Relaxed point defects in Sc4Bi3Te (Cmmm)

Each is one defect in a periodic cell, named by the atoms that it adds and removes. Nearby atoms may have rearranged, and its site needn't be the most stable one. Unless it was free, the lattice is the bulk crystal's, which may come from another functional.

One interstitial Ni atom (Bi24NiSc32Te8), relaxed in r2SCAN+rVV10 with the lattice free:
65
Lattice="-8.4412 0 -8.4293 16.8825 0 0 0 -11.9116 0" pbc="T T T"
Bi -6.337 -8.939 -8.416
Bi -2.12 -8.939 -8.416
Bi 2.104 -8.939 -8.427
Bi 6.321 -8.939 -8.427
Sc 2.079 -5.965 -8.408
Sc 6.346 -5.965 -8.408
Bi 2.101 -2.983 -8.409
Bi 6.324 -2.983 -8.409
Sc 2.096 -0.007 -8.407
Sc 6.33 -0.007 -8.407
Bi -4.228 -11.887 -6.359
Sc -4.228 -3.009 -6.366
Te 0.003 -11.903 -6.313
Te 8.423 -11.903 -6.313
Sc -4.228 -8.927 -6.305
Sc 0.001 -8.908 -6.319
Sc 4.213 -8.945 -6.315
Sc 8.424 -8.908 -6.319
Te -4.228 -5.966 -6.326
Te 4.213 -5.957 -6.31
Bi -0.017 -5.948 -6.312
Bi 8.442 -5.948 -6.312
Sc -0.001 -2.981 -6.333
Sc 4.213 -2.968 -6.297
Sc 8.427 -2.981 -6.333
Bi 4.213 -0.001 -6.325
Sc -2.075 -11.888 -4.207
Sc 2.139 -11.907 -4.207
Sc 6.287 -11.907 -4.207
Sc 10.5 -11.888 -4.207
Bi -2.111 -8.931 -4.207
Bi 2.105 -8.93 -4.207
Bi 6.321 -8.93 -4.207
Bi 10.537 -8.931 -4.207
Sc -2.112 -5.978 -4.207
Sc 2.082 -5.954 -4.207
Sc 6.344 -5.954 -4.207
Sc 10.538 -5.978 -4.207
Bi -2.086 -3.008 -4.207
Bi 2.092 -2.975 -4.207
Bi 6.334 -2.975 -4.207
Bi 10.512 -3.008 -4.207
Ni 12.654 -1.475 -4.207
Te 0.003 -11.903 -2.101
Te 8.423 -11.903 -2.101
Bi 12.654 -11.887 -2.054
Sc 0.001 -8.908 -2.095
Sc 4.213 -8.945 -2.099
Sc 8.424 -8.908 -2.095
Sc 12.654 -8.927 -2.109
Te 4.213 -5.957 -2.104
Te 12.654 -5.966 -2.088
Bi -0.017 -5.948 -2.102
Bi 8.442 -5.948 -2.102
Sc -0.001 -2.981 -2.081
Sc 4.213 -2.968 -2.117
Sc 8.427 -2.981 -2.081
Bi 4.213 -0.001 -2.089
Sc 12.654 -3.009 -2.047
Sc 2.079 -5.965 -0.006
Sc 6.346 -5.965 -0.006
Bi 2.101 -2.983 -0.004
Bi 6.324 -2.983 -0.004
Sc 2.096 -0.007 -0.007
Sc 6.33 -0.007 -0.007
